Relaxed structures from a DFT study of an O vacancy in amorphous In-Ga oxide (In:Ga = 1:2)

They can include metastable forms and reference structures, such as a clean host or a free molecule. Learned potentials proposed many of the starting structures, and made any amorphous part.

A periodic cell (Ga48In24O107, charge +2), relaxed in HSE06:
179
Lattice="13.0356 0 0 0 13.0356 0 0 0 13.0356" pbc="T T T"
Ga 10.93 0.47 0.12
O 1.113 6.415 0.114
O 3.775 2.847 0.173
O 6.421 4.58 0.281
O 6.171 8.918 0.361
O 11.46 2.183 0.494
Ga 0.06 3.08 0.534
O 3.97 5.82 0.587
O 8.77 8.313 0.664
Ga 9.977 9.796 0.696
In 2.813 1.076 0.938
Ga 4.715 4.17 1.008
O 3.513 8.804 0.965
In 2.158 10.387 1.334
O 7.237 2.236 1.439
Ga 7.859 4.082 1.398
In 10.284 6.838 1.39
O 0.413 9.282 1.394
In 6.017 12.67 1.492
O 10.997 12.599 1.714
O 0.982 3.973 1.838
Ga 0.892 5.853 1.839
O 1.509 12.482 1.761
O 8.929 10.76 1.856
O 10.88 8.761 2.042
O 9.049 5.333 2.073
In 7.369 9.332 2.053
In 4.159 7.175 2.172
O 4.352 0.395 2.288
O 12.187 6.181 2.292
O 7.727 13.03 2.618
O 6.077 10.936 2.683
Ga 9.436 12.313 2.7
O 4.683 3.847 2.805
O 2.278 1.787 2.937
O 2.32 6.363 2.914
In 12.787 12.811 2.871
O 5.933 6.227 2.954
Ga 12.418 9.163 2.952
O 12.511 1.804 3.082
O 2.994 10.705 3.207
Ga 7.738 1.875 3.26
Ga 0.945 3.004 3.44
O 7.493 3.823 3.39
O 5.028 8.503 3.504
O 9.563 1.57 3.644
In 2.78 12.718 3.582
Ga 4.646 10.22 3.693
O 12.567 10.881 3.697
O 7.846 8.438 3.863
Ga 8.811 5.187 3.963
Ga 11.146 2.572 4.143
Ga 5.836 4.718 4.108
In 3.913 2.474 4.183
O 9.989 6.702 4.151
O 12.599 3.928 4.427
In 12.005 6.113 4.386
Ga 6.329 7.442 4.369
O 12.89 8.067 4.359
In 6.865 12.102 4.512
O 9.394 12.142 4.539
O 6.666 1.112 4.623
Ga 2.665 5.616 4.581
O 2.222 3.793 4.722
O 9.994 3.985 4.795
O 0.985 12.785 4.818
Ga 9.362 8.243 4.918
O 7.332 5.864 5.118
O 4.329 6.06 5.127
O 3.507 0.698 5.222
O 5.131 11.052 5.239
O 5.332 3.424 5.392
O 10.499 9.59 5.443
Ga 0.351 11.129 5.351
Ga 9.456 0.741 5.529
O 1.192 6.129 5.577
O 11.197 1.373 5.667
O 7.616 10.585 5.712
O 1.533 9.82 5.807
Ga 0.992 7.984 5.929
Ga 9.378 10.947 6.126
O 5.975 8.124 6.152
Ga 1.965 0.715 6.331
In 0.509 4.223 6.31
O 8.504 2.15 6.358
O 11.678 5.619 6.379
In 6.418 2.102 6.544
O 0.7 2.031 6.622
Ga 9.656 3.538 6.583
O 2.91 8.02 6.628
Ga 6.08 9.967 6.603
O 9.026 7.587 6.715
Ga 4.495 7.078 6.787
O 12.409 11.207 6.917
Ga 7.449 6.215 7.023
O 9.312 12.589 7.011
Ga 2.832 9.831 7.168
Ga 12.082 1.577 7.277
Ga 10.293 6.294 7.277
O 12.644 8.149 7.301
Ga 11.504 9.62 7.298
O 2.145 12.071 7.275
O 6.201 0.189 7.398
O 8.885 5.013 7.351
O 5.675 5.74 7.466
O 3.285 1.465 7.588
O 11.098 3.135 7.693
O 4.531 10.483 7.666
In 4.216 12.642 7.742
O 9.78 10.024 7.861
O 0.601 4.383 8.303
O 7.056 10.089 8.287
O 6.31 3.14 8.484
Ga 8.461 8.832 8.454
In 7.924 12.643 8.522
O 3.338 4.309 8.632
O 7.554 7.178 8.704
O 4.578 7.835 8.73
In 0.629 11.327 8.677
Ga 5.157 4.557 8.777
O 12.204 0.655 8.862
O 2.12 9.691 8.914
Ga 2.991 2.502 8.981
O 10.803 6.28 9.063
O 8.675 1.513 9.221
O 1.801 6.959 9.186
In 11.805 4.314 9.302
O 12.147 9.876 9.293
In 12.887 7.73 9.39
Ga 1.759 5.145 9.527
Ga 3.028 8.209 9.659
In 5.517 10.545 9.749
Ga 7.638 2.899 9.783
Ga 6.022 7.274 9.751
O 4.236 12.338 9.8
In 10.456 0.91 10.058
O 1.515 2.597 10.105
O 9.31 8.584 10.129
O 9.472 12.045 10.129
O 5.578 5.53 10.345
O 6.827 12.193 10.264
O 1.434 12.346 10.253
O 12.973 5.672 10.393
O 4.057 2.269 10.489
O 8.243 4.517 10.476
In 10.459 10.256 10.521
In 9.396 6.51 10.611
O 10.995 2.939 10.662
In 0.436 1.008 10.771
O 6.2 8.799 10.801
In 5.235 0.641 11.13
O 2.506 4.808 11.24
O 6.795 2.186 11.299
O 4.089 10.278 11.298
Ga 2.81 11.638 11.286
O 3.508 7.675 11.409
O 12.874 8.092 11.472
O 11.791 0.16 11.576
Ga 2.757 3.007 11.644
Ga 6.894 5.122 11.624
Ga 8.133 12.074 11.624
O 7.651 6.813 11.68
Ga 12.551 6.256 12.096
O 8.555 10.353 12.125
Ga 7.583 8.654 12.16
Ga 2.768 6.262 12.322
O 10.675 6.476 12.338
O 9.194 0.512 12.425
Ga 10.654 3.497 12.401
O 1.537 10.603 12.377
O 3.596 12.939 12.405
Ga 4.535 8.93 12.456
O 11.294 10.219 12.481
Ga 0.014 9.534 12.594
O 1.283 2.008 12.651
O 12.202 4.458 12.747
O 6.693 12.984 12.678
Ga 7.831 1.775 12.779
O 8.936 3.406 12.96

A periodic cell (Ga48In24O107, charge +2), relaxed in r2SCAN:
179
Lattice="13.0356 0 0 0 13.0356 0 0 0 13.0356" pbc="T T T"
Ga 10.948 0.39 0.122
O 1.139 6.395 0.129
O 3.809 2.812 0.19
O 6.452 4.514 0.305
O 6.151 8.876 0.386
O 11.476 2.108 0.504
Ga 0.065 3.033 0.619
O 4.02 5.803 0.578
O 8.748 8.287 0.714
Ga 9.949 9.776 0.731
In 2.828 1.052 0.97
Ga 4.733 4.146 1.022
O 3.493 8.762 0.98
In 2.143 10.356 1.344
Ga 7.878 4.022 1.43
In 10.291 6.827 1.444
O 0.413 9.211 1.399
O 7.259 2.11 1.479
In 6.126 12.776 1.592
O 10.995 12.534 1.723
O 8.861 10.774 1.834
O 1.513 12.457 1.776
O 1.055 3.957 1.862
Ga 0.939 5.841 1.861
O 9.085 5.27 2.083
O 10.854 8.772 2.107
In 7.292 9.344 2.122
In 4.222 7.151 2.175
O 12.23 6.177 2.305
O 4.391 0.436 2.364
O 6.032 11.003 2.711
O 4.71 3.836 2.823
Ga 9.467 12.224 2.778
O 2.38 6.342 2.929
In 12.764 12.803 2.898
O 7.77 12.98 2.904
O 2.329 1.745 2.987
O 12.563 1.824 3.048
O 6 6.201 2.962
Ga 12.435 9.126 2.972
O 2.963 10.632 3.24
Ga 7.778 1.875 3.335
O 7.511 3.795 3.405
O 5.217 8.537 3.393
Ga 1.044 2.996 3.477
In 2.759 12.662 3.6
O 9.613 1.579 3.672
Ga 4.644 10.2 3.677
O 12.636 10.847 3.688
O 7.907 8.434 3.908
Ga 8.845 5.155 3.974
In 4.125 2.301 4.132
Ga 11.212 2.595 4.142
Ga 5.836 4.725 4.148
O 10.041 6.663 4.121
O 12.674 3.913 4.446
In 12.066 6.077 4.413
Ga 6.395 7.42 4.388
O 12.933 8.041 4.379
O 6.383 1.277 4.525
Ga 2.738 5.57 4.59
O 9.831 12.102 4.561
In 6.623 12.259 4.711
O 2.31 3.752 4.765
O 10.046 3.984 4.819
Ga 9.433 8.194 4.918
O 0.98 12.788 4.853
O 7.378 5.834 5.139
O 4.392 6.12 5.105
O 3.568 0.584 5.256
O 5.047 10.968 5.289
O 10.563 9.534 5.439
Ga 0.357 11.11 5.363
Ga 9.597 0.697 5.516
O 5.295 3.494 5.464
O 1.268 6.115 5.595
O 11.288 1.421 5.68
O 7.627 10.715 5.677
O 1.557 9.815 5.823
Ga 1.047 7.97 5.946
Ga 9.444 10.939 6.064
O 6.03 8.12 6.162
Ga 2.013 0.69 6.346
O 8.506 2.102 6.261
In 0.632 4.193 6.327
O 11.732 5.568 6.409
In 6.424 2.151 6.567
Ga 9.677 3.477 6.593
O 2.96 8.034 6.65
Ga 6.135 9.954 6.61
O 0.773 2.014 6.692
O 9.071 7.538 6.723
Ga 4.539 7.082 6.819
O 12.414 11.197 6.926
Ga 7.49 6.176 7.047
O 9.377 12.578 6.997
O 6.269 0.101 7.2
Ga 2.858 9.861 7.185
Ga 12.139 1.564 7.315
Ga 10.339 6.245 7.291
O 12.676 8.119 7.305
Ga 11.531 9.59 7.303
O 2.185 12.041 7.297
O 8.918 4.957 7.384
O 5.705 5.708 7.471
O 3.363 1.466 7.581
O 4.589 10.453 7.711
In 4.265 12.621 7.724
O 11.077 3.064 7.759
O 9.797 10.017 7.828
O 0.612 4.364 8.326
O 7.125 10.107 8.283
Ga 8.511 8.806 8.446
O 6.322 3.105 8.509
In 7.956 12.542 8.484
O 3.344 4.288 8.629
O 7.582 7.157 8.718
In 0.625 11.335 8.701
Ga 5.162 4.535 8.788
O 4.614 7.796 8.753
O 12.245 0.595 8.876
O 2.155 9.692 8.939
Ga 3.008 2.471 8.993
O 10.852 6.261 9.081
O 8.676 1.469 9.181
O 1.807 6.929 9.194
In 11.82 4.271 9.332
O 12.165 9.85 9.303
In 12.872 7.678 9.403
Ga 1.772 5.113 9.559
Ga 3.037 8.185 9.649
Ga 7.672 2.859 9.794
Ga 6.059 7.242 9.794
In 5.53 10.525 9.762
O 4.261 12.339 9.792
In 10.461 0.862 10.054
O 1.532 2.583 10.123
O 9.367 8.545 10.109
O 9.474 11.996 10.109
O 6.838 12.197 10.26
O 1.466 12.356 10.266
O 5.599 5.488 10.364
O 12.998 5.608 10.449
O 4.082 2.266 10.502
O 8.283 4.478 10.494
In 9.416 6.483 10.63
In 10.488 10.227 10.555
O 11.031 2.872 10.702
In 0.436 1.001 10.82
O 6.234 8.791 10.809
In 5.246 0.622 11.158
O 6.816 2.173 11.317
O 2.55 4.788 11.258
O 4.113 10.287 11.335
Ga 2.809 11.617 11.305
O 3.526 7.665 11.408
O 12.855 8.05 11.488
O 11.803 0.064 11.574
Ga 6.918 5.065 11.643
Ga 8.14 12.035 11.624
Ga 2.773 2.985 11.668
O 7.641 6.782 11.682
Ga 12.556 6.213 12.143
O 8.568 10.31 12.12
Ga 7.577 8.619 12.209
Ga 2.791 6.252 12.332
O 9.222 0.47 12.398
Ga 10.673 3.445 12.439
O 10.677 6.445 12.374
O 1.527 10.569 12.377
O 3.595 12.924 12.422
Ga 4.524 8.919 12.479
O 11.29 10.194 12.528
Ga 0.006 9.49 12.61
O 1.292 1.991 12.686
O 6.724 12.953 12.713
Ga 7.858 1.726 12.786
O 12.204 4.42 12.825
O 8.947 3.345 12.995

A periodic cell (Ga48In24O107, charge +2), relaxed in HSE06:
179
Lattice="13.0356 0 0 0 13.0356 0 0 0 13.0356" pbc="T T T"
Ga 10.957 0.446 0.137
O 1.14 6.392 0.132
O 3.803 2.824 0.19
O 6.449 4.556 0.298
O 6.198 8.894 0.378
O 11.488 2.159 0.511
Ga 0.087 3.057 0.551
O 3.997 5.796 0.604
O 8.798 8.289 0.682
Ga 10.005 9.773 0.713
In 2.84 1.052 0.956
Ga 4.742 4.146 1.025
O 3.541 8.78 0.982
Ga 7.886 4.059 1.416
In 10.311 6.814 1.407
O 0.441 9.258 1.411
In 2.186 10.364 1.351
O 7.264 2.212 1.456
In 6.045 12.648 1.51
O 11.024 12.575 1.732
O 1.537 12.458 1.779
O 1.01 3.95 1.855
Ga 0.92 5.829 1.856
O 8.957 10.736 1.873
O 9.076 5.309 2.09
O 10.907 8.737 2.059
In 7.396 9.308 2.07
In 4.187 7.151 2.19
O 4.379 0.372 2.305
O 12.214 6.157 2.309
O 7.755 13.006 2.636
O 6.105 10.913 2.7
Ga 9.464 12.289 2.718
O 4.71 3.823 2.822
O 2.347 6.34 2.931
In 12.814 12.787 2.888
O 2.306 1.763 2.954
O 5.961 6.204 2.971
Ga 12.446 9.139 2.969
O 12.539 1.78 3.1
O 3.022 10.681 3.224
Ga 7.765 1.852 3.278
O 7.52 3.799 3.407
Ga 0.972 2.981 3.457
O 5.057 8.48 3.521
In 2.807 12.694 3.599
O 9.591 1.547 3.662
Ga 4.674 10.197 3.71
O 12.595 10.858 3.714
O 7.874 8.415 3.88
Ga 8.838 5.163 3.98
Ga 5.863 4.694 4.126
In 3.941 2.449 4.2
Ga 11.174 2.548 4.161
O 10.016 6.678 4.168
O 12.627 3.904 4.444
In 12.033 6.09 4.403
Ga 6.357 7.418 4.386
O 12.918 8.044 4.376
In 6.893 12.078 4.53
O 6.693 1.088 4.641
Ga 2.693 5.592 4.598
O 9.421 12.118 4.556
O 2.249 3.769 4.74
O 10.022 3.961 4.812
O 1.013 12.761 4.835
Ga 9.39 8.22 4.936
O 7.36 5.84 5.135
O 4.357 6.036 5.144
O 3.534 0.674 5.239
O 5.158 11.028 5.256
O 5.359 3.4 5.41
Ga 0.379 11.105 5.369
Ga 9.484 0.718 5.546
O 10.527 9.567 5.461
O 1.22 6.105 5.594
O 11.224 1.349 5.684
O 7.644 10.561 5.73
O 1.561 9.796 5.824
Ga 1.02 7.96 5.946
Ga 9.406 10.923 6.143
O 6.003 8.101 6.169
Ga 1.993 0.691 6.348
In 0.537 4.2 6.327
O 8.532 2.126 6.376
O 11.705 5.595 6.396
O 0.728 2.007 6.64
In 6.445 2.078 6.562
Ga 9.684 3.515 6.601
O 2.938 7.996 6.645
Ga 6.108 9.943 6.62
O 9.054 7.563 6.733
Ga 4.523 7.054 6.804
O 12.437 11.183 6.934
Ga 7.476 6.191 7.04
O 9.339 12.565 7.029
Ga 2.86 9.807 7.185
Ga 12.11 1.554 7.294
Ga 10.321 6.27 7.294
O 12.671 8.126 7.318
Ga 11.532 9.596 7.316
O 2.173 12.047 7.292
O 6.229 0.165 7.415
O 8.913 4.989 7.369
O 5.703 5.716 7.483
O 3.313 1.441 7.605
O 11.126 3.111 7.711
O 4.559 10.459 7.684
In 4.243 12.618 7.759
O 9.808 10 7.879
O 0.629 4.359 8.32
O 7.084 10.065 8.305
O 6.338 3.116 8.502
Ga 8.488 8.809 8.471
In 7.951 12.619 8.54
O 3.366 4.285 8.649
O 7.582 7.154 8.722
O 4.606 7.811 8.748
In 0.657 11.303 8.695
Ga 5.185 4.533 8.794
O 12.231 0.632 8.88
O 2.148 9.667 8.932
Ga 3.018 2.478 8.998
O 10.831 6.256 9.08
O 8.702 1.489 9.238
O 1.829 6.935 9.203
In 11.833 4.29 9.32
O 12.175 9.852 9.31
In 12.914 7.706 9.408
Ga 1.787 5.121 9.544
Ga 3.055 8.184 9.676
Ga 7.665 2.875 9.8
Ga 6.049 7.25 9.769
In 5.545 10.521 9.766
O 4.263 12.314 9.818
In 10.484 0.886 10.076
O 1.543 2.573 10.123
O 9.338 8.56 10.146
O 9.5 12.021 10.146
O 6.854 12.169 10.281
O 1.462 12.322 10.271
O 5.605 5.507 10.362
O 13.001 5.648 10.411
O 4.084 2.245 10.506
O 8.27 4.493 10.494
In 10.487 10.232 10.539
In 9.423 6.486 10.628
O 11.022 2.915 10.68
In 0.463 0.984 10.789
O 6.228 8.775 10.818
In 5.263 0.617 11.148
O 6.823 2.162 11.316
O 2.534 4.784 11.257
O 4.117 10.254 11.315
Ga 2.838 11.614 11.303
O 3.536 7.651 11.426
O 12.901 8.068 11.489
O 11.819 0.136 11.594
Ga 6.922 5.098 11.642
Ga 8.161 12.05 11.642
Ga 2.784 2.984 11.661
O 7.678 6.789 11.698
Ga 12.578 6.232 12.114
O 8.582 10.329 12.143
Ga 7.611 8.631 12.177
Ga 2.795 6.238 12.339
O 9.222 0.488 12.443
Ga 10.681 3.474 12.419
O 10.703 6.452 12.355
O 1.564 10.579 12.395
O 3.624 12.915 12.423
Ga 4.563 8.906 12.473
O 11.321 10.195 12.498
Ga 0.041 9.51 12.612
O 1.31 1.984 12.669
O 6.72 12.96 12.696
Ga 7.858 1.751 12.797
O 12.229 4.434 12.764
O 8.963 3.382 12.977

A periodic cell (Ga48In24O107, charge +2), relaxed in r2SCAN:
179
Lattice="13.0356 0 0 0 13.0356 0 0 0 13.0356" pbc="T T T"
Ga 10.924 0.416 0.116
O 1.114 6.42 0.123
O 3.785 2.838 0.183
O 6.428 4.54 0.299
O 6.126 8.902 0.381
O 11.453 2.134 0.497
Ga 0.04 3.061 0.612
O 3.995 5.83 0.572
O 8.723 8.313 0.709
Ga 9.924 9.803 0.724
In 2.804 1.079 0.963
Ga 4.708 4.173 1.016
O 3.468 8.787 0.974
In 2.12 10.382 1.338
Ga 7.854 4.048 1.424
In 10.266 6.854 1.439
O 0.388 9.239 1.394
O 7.233 2.134 1.474
In 6.104 12.806 1.588
O 10.972 12.559 1.717
O 8.836 10.8 1.828
O 1.489 12.483 1.77
O 1.03 3.983 1.856
Ga 0.915 5.867 1.855
O 9.061 5.296 2.077
O 10.829 8.799 2.1
In 7.266 9.372 2.116
In 4.198 7.177 2.17
O 12.205 6.203 2.299
O 4.366 0.462 2.357
O 6.008 11.032 2.707
O 4.686 3.864 2.817
Ga 9.444 12.248 2.773
O 2.355 6.369 2.923
In 12.74 12.829 2.892
O 7.749 13.007 2.901
O 2.304 1.772 2.981
O 12.538 1.85 3.043
O 5.976 6.227 2.956
Ga 12.41 9.153 2.966
O 2.939 10.659 3.234
Ga 7.754 1.901 3.331
O 7.487 3.821 3.398
O 5.193 8.565 3.386
Ga 1.019 3.023 3.47
In 2.736 12.688 3.594
O 9.589 1.607 3.667
Ga 4.62 10.228 3.671
O 12.61 10.874 3.682
O 7.882 8.461 3.902
Ga 8.821 5.182 3.967
In 4.097 2.332 4.128
Ga 11.188 2.622 4.137
Ga 5.812 4.752 4.142
O 10.016 6.69 4.114
O 12.65 3.94 4.439
In 12.041 6.103 4.407
Ga 6.37 7.446 4.382
O 12.91 8.067 4.373
O 6.359 1.303 4.519
Ga 2.714 5.597 4.583
O 9.811 12.129 4.555
In 6.598 12.286 4.707
O 2.286 3.779 4.758
O 10.022 4.011 4.814
O 0.956 12.814 4.846
Ga 9.408 8.22 4.912
O 7.353 5.861 5.133
O 4.368 6.147 5.099
O 3.543 0.612 5.249
O 5.022 10.994 5.284
O 10.538 9.559 5.433
Ga 0.333 11.136 5.357
Ga 9.573 0.724 5.51
O 5.272 3.521 5.458
O 1.244 6.141 5.59
O 11.264 1.449 5.675
O 7.603 10.742 5.672
O 1.532 9.841 5.816
Ga 1.022 7.996 5.94
Ga 9.42 10.965 6.058
O 6.006 8.146 6.157
Ga 1.988 0.715 6.34
O 8.482 2.128 6.255
In 0.607 4.22 6.321
O 11.708 5.595 6.403
In 6.399 2.177 6.561
Ga 9.653 3.503 6.587
O 2.936 8.061 6.644
Ga 6.111 9.98 6.604
O 0.749 2.041 6.686
O 9.047 7.563 6.717
Ga 4.514 7.108 6.812
O 12.39 11.222 6.92
Ga 7.466 6.202 7.041
O 9.352 12.605 6.991
O 6.245 0.126 7.193
Ga 2.834 9.887 7.179
Ga 12.116 1.591 7.31
Ga 10.315 6.27 7.285
O 12.652 8.145 7.299
Ga 11.506 9.615 7.296
O 2.161 12.066 7.29
O 8.893 4.983 7.377
O 5.681 5.734 7.464
O 3.34 1.491 7.576
O 4.565 10.479 7.706
In 4.241 12.646 7.719
O 11.053 3.091 7.754
O 9.773 10.043 7.821
O 0.588 4.389 8.32
O 7.101 10.134 8.278
Ga 8.487 8.832 8.44
O 6.298 3.131 8.502
In 7.931 12.568 8.478
O 3.32 4.314 8.623
O 7.558 7.183 8.712
O 4.59 7.82 8.747
In 0.601 11.361 8.695
Ga 5.138 4.561 8.782
O 12.221 0.621 8.871
O 2.131 9.719 8.933
Ga 2.984 2.497 8.987
O 10.827 6.286 9.076
O 8.652 1.494 9.175
O 1.783 6.955 9.187
In 11.796 4.297 9.327
O 12.141 9.876 9.296
In 12.848 7.705 9.397
Ga 1.747 5.139 9.552
Ga 3.013 8.21 9.642
Ga 7.648 2.884 9.788
Ga 6.035 7.268 9.789
In 5.505 10.552 9.758
O 4.237 12.365 9.786
In 10.437 0.888 10.048
O 1.508 2.609 10.117
O 9.343 8.571 10.103
O 9.45 12.022 10.104
O 6.814 12.223 10.254
O 1.442 12.382 10.259
O 5.575 5.513 10.358
O 12.974 5.635 10.443
O 4.059 2.292 10.496
O 8.259 4.503 10.49
In 10.464 10.253 10.549
In 9.392 6.509 10.624
O 11.006 2.898 10.696
In 0.413 1.027 10.815
O 6.209 8.817 10.804
In 5.221 0.648 11.153
O 6.792 2.198 11.312
O 2.526 4.814 11.252
O 4.09 10.316 11.332
Ga 2.784 11.644 11.299
O 3.5 7.692 11.402
O 12.831 8.076 11.483
O 11.779 0.09 11.568
Ga 6.893 5.091 11.638
Ga 8.115 12.061 11.618
Ga 2.749 3.012 11.661
O 7.616 6.808 11.675
Ga 12.531 6.239 12.137
O 8.543 10.335 12.114
Ga 7.552 8.645 12.204
Ga 2.767 6.278 12.326
O 9.197 0.495 12.393
Ga 10.648 3.47 12.433
O 10.652 6.473 12.369
O 1.503 10.595 12.37
O 3.569 12.952 12.415
Ga 4.5 8.945 12.473
O 11.266 10.22 12.523
Ga 13.018 9.517 12.604
O 1.268 2.018 12.68
O 6.699 12.978 12.708
Ga 7.834 1.751 12.78
O 12.178 4.446 12.819
O 8.923 3.369 12.991

A periodic cell (Ga48In24O107, charge +2), relaxed in HSE06:
179
Lattice="13.0356 0 0 0 13.0356 0 0 0 13.0356" pbc="T T T"
Ga 10.933 0.473 0.131
O 1.116 6.418 0.126
O 3.779 2.85 0.185
O 6.425 4.583 0.293
O 6.175 8.921 0.372
O 11.463 2.186 0.505
Ga 0.063 3.083 0.545
O 3.973 5.822 0.599
O 8.775 8.316 0.675
Ga 9.981 9.8 0.707
In 2.816 1.078 0.95
Ga 4.718 4.173 1.019
O 3.517 8.807 0.976
In 2.162 10.39 1.345
Ga 7.862 4.085 1.41
In 10.287 6.84 1.401
O 0.417 9.285 1.405
O 7.24 2.24 1.45
In 6.02 12.671 1.503
O 11 12.601 1.726
O 0.985 3.976 1.849
O 1.513 12.484 1.773
Ga 0.895 5.855 1.85
O 8.934 10.763 1.867
O 9.051 5.336 2.084
O 10.883 8.763 2.053
In 7.374 9.334 2.063
In 4.162 7.178 2.184
O 4.355 0.397 2.299
O 12.19 6.183 2.303
O 7.73 13.032 2.628
O 6.081 10.937 2.694
Ga 9.439 12.317 2.711
O 4.686 3.849 2.817
O 2.282 1.79 2.948
O 2.323 6.366 2.925
In 12.79 12.813 2.882
O 5.936 6.23 2.965
Ga 12.422 9.165 2.963
O 12.514 1.806 3.094
O 2.998 10.708 3.218
Ga 7.741 1.877 3.271
O 7.496 3.826 3.401
Ga 0.948 3.007 3.451
O 5.027 8.504 3.52
In 2.783 12.72 3.593
O 9.566 1.572 3.655
Ga 4.649 10.223 3.705
O 12.57 10.884 3.708
O 7.848 8.441 3.874
Ga 8.814 5.19 3.974
Ga 5.839 4.721 4.12
In 3.916 2.477 4.195
Ga 11.149 2.574 4.155
O 9.991 6.705 4.163
O 12.602 3.93 4.438
In 12.008 6.116 4.397
Ga 6.332 7.444 4.381
O 12.893 8.07 4.37
In 6.871 12.103 4.523
O 6.672 1.113 4.636
Ga 2.668 5.619 4.593
O 9.393 12.144 4.55
O 2.224 3.795 4.734
O 9.997 3.987 4.806
O 0.989 12.788 4.829
Ga 9.364 8.246 4.93
O 7.335 5.867 5.129
O 4.332 6.061 5.139
O 3.51 0.701 5.234
O 5.135 11.055 5.251
O 5.336 3.425 5.403
Ga 0.355 11.132 5.363
Ga 9.458 0.744 5.54
O 10.502 9.593 5.455
O 1.195 6.131 5.588
O 11.199 1.375 5.678
O 7.62 10.585 5.725
O 1.537 9.823 5.819
Ga 0.995 7.986 5.94
Ga 9.381 10.949 6.138
O 5.979 8.126 6.164
Ga 1.968 0.718 6.342
In 0.512 4.226 6.321
O 8.508 2.153 6.371
O 11.68 5.621 6.39
O 0.703 2.033 6.634
In 6.421 2.104 6.556
Ga 9.659 3.541 6.595
O 2.913 8.022 6.639
Ga 6.083 9.969 6.615
O 9.029 7.59 6.727
Ga 4.498 7.08 6.798
O 12.412 11.21 6.928
Ga 7.451 6.218 7.034
O 9.315 12.591 7.023
Ga 2.835 9.833 7.18
Ga 12.085 1.579 7.288
Ga 10.296 6.297 7.288
O 12.646 8.152 7.312
Ga 11.507 9.622 7.31
O 2.148 12.074 7.286
O 6.204 0.192 7.41
O 8.888 5.016 7.363
O 5.678 5.742 7.478
O 3.288 1.467 7.599
O 11.102 3.137 7.704
O 4.534 10.485 7.678
In 4.219 12.644 7.753
O 9.784 10.026 7.874
O 0.605 4.385 8.314
O 7.059 10.091 8.299
O 6.313 3.142 8.496
Ga 8.464 8.835 8.466
In 7.927 12.646 8.534
O 3.342 4.312 8.644
O 7.557 7.18 8.716
O 4.581 7.838 8.742
In 0.632 11.33 8.689
Ga 5.16 4.559 8.789
O 12.207 0.658 8.873
O 2.123 9.693 8.926
Ga 2.994 2.504 8.993
O 10.806 6.282 9.074
O 8.678 1.516 9.232
O 1.805 6.962 9.198
In 11.809 4.317 9.314
O 12.15 9.878 9.304
In 12.89 7.733 9.402
Ga 1.762 5.148 9.538
Ga 3.031 8.211 9.67
Ga 7.641 2.902 9.794
Ga 6.025 7.276 9.763
In 5.521 10.548 9.76
O 4.239 12.34 9.812
In 10.46 0.912 10.07
O 1.519 2.599 10.117
O 9.312 8.586 10.141
O 9.476 12.047 10.14
O 6.83 12.195 10.275
O 1.437 12.348 10.265
O 5.581 5.533 10.356
O 12.976 5.675 10.404
O 4.06 2.272 10.5
O 8.246 4.52 10.488
In 10.463 10.259 10.533
In 9.399 6.512 10.622
O 10.998 2.941 10.674
In 0.439 1.011 10.783
O 6.204 8.801 10.812
In 5.238 0.644 11.142
O 6.799 2.188 11.31
O 2.51 4.811 11.252
O 4.092 10.28 11.309
Ga 2.814 11.641 11.297
O 3.512 7.678 11.42
O 12.877 8.095 11.483
O 11.794 0.163 11.588
Ga 6.898 5.125 11.636
Ga 8.136 12.077 11.636
Ga 2.76 3.01 11.655
O 7.654 6.816 11.692
Ga 12.554 6.259 12.107
O 8.558 10.356 12.137
Ga 7.587 8.657 12.171
Ga 2.771 6.264 12.333
O 10.678 6.478 12.349
O 9.198 0.515 12.437
Ga 10.657 3.5 12.413
O 1.541 10.606 12.389
O 3.6 12.941 12.417
Ga 4.539 8.932 12.467
O 11.297 10.222 12.492
Ga 0.017 9.537 12.606
O 1.286 2.01 12.663
O 6.696 12.987 12.69
Ga 7.834 1.778 12.791
O 12.205 4.46 12.758
O 8.939 3.409 12.971
